Relaxed structures from a DFT study of Al on Ga's site next to interstitial H in Ga2O3 (C2/m); at a 6-fold site of Ga

They can include metastable forms, forms that only their symmetry keeps from distorting, and reference structures, such as a clean host or a free molecule. Many lattices were held, and may come from another functional. Learned potentials proposed many of the starting structures, and made any amorphous part.

A supercell with the defect (1 Al, 31 Ga, 1 H and 48 O atoms, charge +1), relaxed in r2SCAN:
81
Lattice="-7.5171 -1.5199 5.6388 -6.1283 7.5996 -0.0022 -4.7395 -7.5996 -5.6432" pbc="T T T"
O -8.837 -3.038 -5.27
Ga -6.93 -6.082 -4.623
Ga -6.94 -3.033 -4.577
O -5.034 -6.084 -4.266
O -11.172 -1.521 -4.273
Ga -4.033 -4.567 -3.977
Ga -10.183 -3.042 -3.964
Ga -10.166 -0.004 -3.983
O -7.321 -7.602 -3.474
O -7.305 -4.573 -3.455
O -7.315 -1.522 -3.421
O -9.682 -6.078 -2.23
O -9.671 -3.03 -2.204
O -3.56 -1.526 -2.198
O -9.678 -0.001 -2.213
O -9.67 3.025 -2.205
Ga -6.835 -4.566 -1.671
Ga -12.958 -3.028 -1.651
Ga -6.826 -1.519 -1.65
Ga -12.979 0.004 -1.702
Ga -6.855 1.511 -1.661
O -11.942 -4.542 -1.384
O -5.833 -3.046 -1.373
O -11.961 -1.502 -1.377
O -5.805 0.011 -1.417
O -11.964 1.51 -1.374
O -5.825 3.023 -1.406
Ga -10.031 -7.591 -1.052
Ga -10.034 -4.554 -1.058
Ga -10.039 -1.514 -1.057
Ga -10.046 1.511 -1.059
Ga -3.921 -3.066 -1.049
Ga -3.945 -0.075 -0.982
O -8.168 -4.541 -0.357
O -14.286 0.004 -0.358
O -2.045 0.017 -0.401
O -14.297 -3.052 -0.349
O -8.146 -1.454 -0.319
O -8.155 1.462 -0.318
O -8.168 4.544 -0.347
O -10.223 -6.069 0.342
O -16.352 -1.526 0.344
O -4.109 1.515 0.292
O -10.215 -3.009 0.357
O -4.101 -1.537 0.368
O -10.174 0.003 0.358
O -10.22 3.019 0.362
Al -8.308 0.001 1.009
Ga -14.493 1.543 1.043
Ga -8.346 -3.007 1.058
Ga -14.493 -1.524 1.052
Ga -8.346 3.007 1.069
Ga -8.333 6.05 1.053
O -6.463 0.003 1.344
O -12.548 -4.567 1.371
O -6.441 -3.03 1.387
O -12.581 -1.544 1.366
O -12.586 1.549 1.37
O -6.43 3.032 1.368
Ga -11.652 0.003 1.454
Ga -5.435 1.508 1.643
Ga -11.55 -3.049 1.666
Ga -5.453 -1.506 1.67
Ga -11.561 3.056 1.666
O -8.719 -4.534 2.207
O -8.682 -1.421 2.2
O -14.835 0.009 2.2
O -8.682 1.423 2.204
O -8.699 4.536 2.216
H -10.091 0.018 3.141
O -11.051 0.003 3.3
O -11.08 3.033 3.439
O -11.07 6.086 3.428
Ga -8.168 -1.529 3.973
Ga -8.165 1.531 3.978
Ga -14.358 3.031 3.974
O -7.195 0 4.287
O -13.339 4.541 4.259
Ga -11.428 4.571 4.587
Ga -11.474 1.589 4.663
O -9.562 1.494 5.242

A supercell with the defect (1 Al, 31 Ga, 1 H and 48 O atoms, charge +1), relaxed in HSE06:
81
Lattice="-7.5171 -1.5199 5.6388 -6.1283 7.5996 -0.0022 -4.7395 -7.5996 -5.6432" pbc="T T T"
O -8.835 -3.041 -5.259
Ga -6.926 -6.082 -4.621
Ga -6.935 -3.031 -4.572
O -5.027 -6.083 -4.272
O -11.167 -1.522 -4.279
Ga -4.039 -4.566 -3.982
Ga -10.19 -3.042 -3.967
Ga -10.173 -0.005 -3.987
O -7.296 -7.603 -3.471
O -7.28 -4.571 -3.453
O -7.291 -1.521 -3.418
O -9.705 -6.078 -2.232
O -9.697 -3.029 -2.206
O -3.584 -1.526 -2.199
O -9.702 -0.002 -2.217
O -9.695 3.025 -2.209
Ga -6.829 -4.566 -1.668
Ga -12.974 0.003 -1.698
Ga -6.844 1.512 -1.658
Ga -12.953 -3.032 -1.648
Ga -6.819 -1.518 -1.648
O -11.949 -4.546 -1.379
O -5.838 -3.046 -1.367
O -11.968 -1.505 -1.375
O -5.806 0.011 -1.41
O -11.97 1.51 -1.373
O -5.828 3.025 -1.399
Ga -10.034 -7.59 -1.055
Ga -10.036 -4.554 -1.061
Ga -3.923 -3.067 -1.053
Ga -10.043 -1.515 -1.06
Ga -10.049 1.509 -1.063
Ga -3.946 -0.079 -0.976
O -8.171 -4.542 -0.368
O -14.3 -3.053 -0.357
O -14.291 0.003 -0.37
O -2.047 0.02 -0.41
O -8.17 4.546 -0.358
O -8.148 -1.455 -0.33
O -8.156 1.463 -0.33
O -4.107 1.516 0.302
O -10.22 -6.069 0.353
O -10.213 -3.009 0.367
O -16.349 -1.528 0.355
O -4.098 -1.534 0.379
O -10.176 0.003 0.36
O -10.218 3.019 0.371
Al -8.306 0 1.007
Ga -14.49 1.543 1.045
Ga -8.344 -3.008 1.059
Ga -14.491 -1.523 1.055
Ga -8.345 3.006 1.069
Ga -8.331 6.048 1.059
O -6.456 0.003 1.34
O -12.542 -4.564 1.368
O -6.435 -3.032 1.383
O -12.574 -1.541 1.36
O -12.579 1.547 1.361
O -6.427 3.032 1.363
Ga -11.652 0.004 1.452
Ga -5.442 1.509 1.642
Ga -11.555 -3.045 1.664
Ga -5.459 -1.508 1.666
Ga -11.567 3.053 1.665
O -8.693 -4.535 2.209
O -8.665 -1.425 2.201
O -14.809 0.008 2.204
O -8.666 1.425 2.205
O -8.676 4.534 2.219
H -10.101 0.019 3.147
O -11.057 0.004 3.297
O -11.105 3.035 3.439
O -11.095 6.087 3.425
Ga -8.165 -1.526 3.974
Ga -8.162 1.528 3.979
Ga -14.352 3.033 3.977
O -7.2 0 4.29
O -13.346 4.545 4.263
Ga -11.432 4.575 4.585
Ga -11.476 1.594 4.67
O -9.564 1.493 5.233

A supercell with the defect (1 Al, 31 Ga, 1 H and 48 O atoms, charge +1), relaxed in PBEsol:
81
Lattice="-7.5171 -1.5199 5.6388 -6.1283 7.5996 -0.0022 -4.7395 -7.5996 -5.6432" pbc="T T T"
O -8.838 -3.038 -5.271
Ga -6.929 -6.082 -4.619
Ga -6.938 -3.033 -4.573
O -5.031 -6.083 -4.263
O -11.17 -1.521 -4.272
Ga -4.034 -4.566 -3.976
Ga -10.185 -3.042 -3.965
Ga -10.168 -0.005 -3.982
O -7.328 -7.602 -3.472
O -7.311 -4.572 -3.455
O -7.322 -1.523 -3.42
O -9.674 -6.078 -2.229
O -9.667 -3.03 -2.205
O -3.554 -1.526 -2.199
O -9.671 -0.001 -2.214
O -9.665 3.026 -2.205
Ga -6.836 -4.566 -1.672
Ga -12.959 -3.029 -1.653
Ga -6.825 -1.519 -1.652
Ga -12.979 0.004 -1.701
Ga -6.853 1.512 -1.662
O -11.945 -4.543 -1.384
O -5.835 -3.047 -1.374
O -11.965 -1.503 -1.378
O -5.806 0.011 -1.419
O -11.968 1.51 -1.374
O -5.827 3.024 -1.407
Ga -10.031 -7.591 -1.055
Ga -10.034 -4.553 -1.061
Ga -3.922 -3.065 -1.052
Ga -10.042 -1.515 -1.062
Ga -10.049 1.511 -1.063
Ga -3.944 -0.073 -0.986
O -8.168 -4.54 -0.357
O -14.287 0.004 -0.357
O -2.043 0.017 -0.398
O -14.297 -3.052 -0.348
O -8.145 -1.456 -0.32
O -8.154 1.464 -0.318
O -8.167 4.544 -0.346
O -10.224 -6.069 0.342
O -16.353 -1.527 0.344
O -4.109 1.515 0.291
O -10.216 -3.008 0.356
O -4.101 -1.537 0.367
O -10.177 0.003 0.354
O -10.221 3.018 0.362
Al -8.307 0 1.008
Ga -14.494 1.543 1.046
Ga -8.346 -3.008 1.061
Ga -14.494 -1.524 1.056
Ga -8.346 3.007 1.072
Ga -8.333 6.051 1.057
O -6.456 0.003 1.346
O -12.546 -4.566 1.372
O -6.439 -3.03 1.389
O -12.581 -1.544 1.366
O -12.586 1.549 1.371
O -6.429 3.031 1.369
Ga -11.655 0.003 1.451
Ga -5.434 1.508 1.645
Ga -11.551 -3.047 1.667
Ga -5.451 -1.507 1.671
Ga -11.563 3.054 1.668
O -8.726 -4.534 2.208
O -8.689 -1.422 2.204
O -14.842 0.009 2.202
O -8.69 1.423 2.209
O -8.706 4.536 2.216
H -10.07 0.021 3.125
O -11.045 0.004 3.296
O -11.075 3.033 3.439
O -11.063 6.086 3.428
Ga -8.167 -1.528 3.975
Ga -8.163 1.53 3.98
Ga -14.358 3.031 3.973
O -7.195 -0.001 4.29
O -13.342 4.541 4.259
Ga -11.43 4.571 4.584
Ga -11.473 1.588 4.659
O -9.56 1.495 5.245

A supercell with the defect (1 Al, 31 Ga, 1 H and 48 O atoms, charge +1), relaxed in RPBE:
81
Lattice="-7.5171 -1.5199 5.6388 -6.1283 7.5996 -0.0022 -4.7395 -7.5996 -5.6432" pbc="T T T"
O -8.848 -3.035 -5.284
Ga -6.939 -6.083 -4.614
Ga -6.948 -3.037 -4.569
O -11.179 -1.52 -4.258
O -5.041 -6.083 -4.245
Ga -4.026 -4.568 -3.972
Ga -10.177 -3.041 -3.962
Ga -10.162 -0.004 -3.979
O -7.379 -7.602 -3.469
O -7.36 -4.575 -3.449
O -7.371 -1.526 -3.414
O -9.625 -6.078 -2.235
O -9.616 -3.028 -2.211
O -3.503 -1.524 -2.206
O -9.623 0 -2.219
O -9.615 3.026 -2.209
Ga -6.842 -4.567 -1.676
Ga -12.963 -3.026 -1.655
Ga -6.834 -1.521 -1.653
Ga -12.988 0.005 -1.707
Ga -6.861 1.51 -1.662
O -11.935 -4.539 -1.398
O -5.827 -3.048 -1.388
O -11.956 -1.499 -1.389
O -5.801 0.008 -1.436
O -11.96 1.509 -1.382
O -5.823 3.024 -1.421
Ga -10.02 -7.592 -1.061
Ga -10.023 -4.551 -1.068
Ga -3.914 -3.064 -1.057
Ga -10.031 -1.513 -1.068
Ga -10.039 1.511 -1.067
Ga -3.937 -0.072 -0.999
O -2.034 0.014 -0.388
O -8.157 -4.538 -0.343
O -14.286 -3.052 -0.336
O -8.135 -1.45 -0.304
O -14.274 0.004 -0.342
O -8.143 1.458 -0.3
O -8.158 4.542 -0.332
O -10.234 -6.067 0.33
O -10.226 -3.007 0.344
O -16.363 -1.526 0.332
O -4.119 1.514 0.278
O -4.114 -1.541 0.354
O -10.177 0.003 0.351
O -10.229 3.015 0.351
Al -8.314 0.001 1.015
Ga -8.355 -3.004 1.069
Ga -14.505 -1.526 1.066
Ga -14.504 1.545 1.056
Ga -8.353 3.005 1.082
Ga -8.343 6.051 1.061
O -12.553 -4.569 1.383
O -6.446 -3.03 1.401
O -12.59 -1.548 1.381
Ga -11.659 0.003 1.443
O -6.471 0.005 1.36
O -12.595 1.552 1.389
O -6.433 3.032 1.38
Ga -5.428 1.508 1.648
Ga -11.544 -3.05 1.669
Ga -5.449 -1.504 1.673
Ga -11.556 3.056 1.67
O -8.776 -4.53 2.214
O -8.723 -1.413 2.208
O -14.891 0.009 2.209
O -8.724 1.415 2.213
O -8.753 4.535 2.223
H -10.065 0.022 3.11
O -11.028 0.003 3.29
O -11.023 3.029 3.431
O -11.014 6.086 3.42
Ga -8.169 -1.529 3.972
Ga -8.165 1.532 3.978
Ga -14.367 3.031 3.971
O -13.333 4.538 4.245
O -7.187 0 4.283
Ga -11.467 1.585 4.647
Ga -11.419 4.569 4.576
O -9.552 1.495 5.254
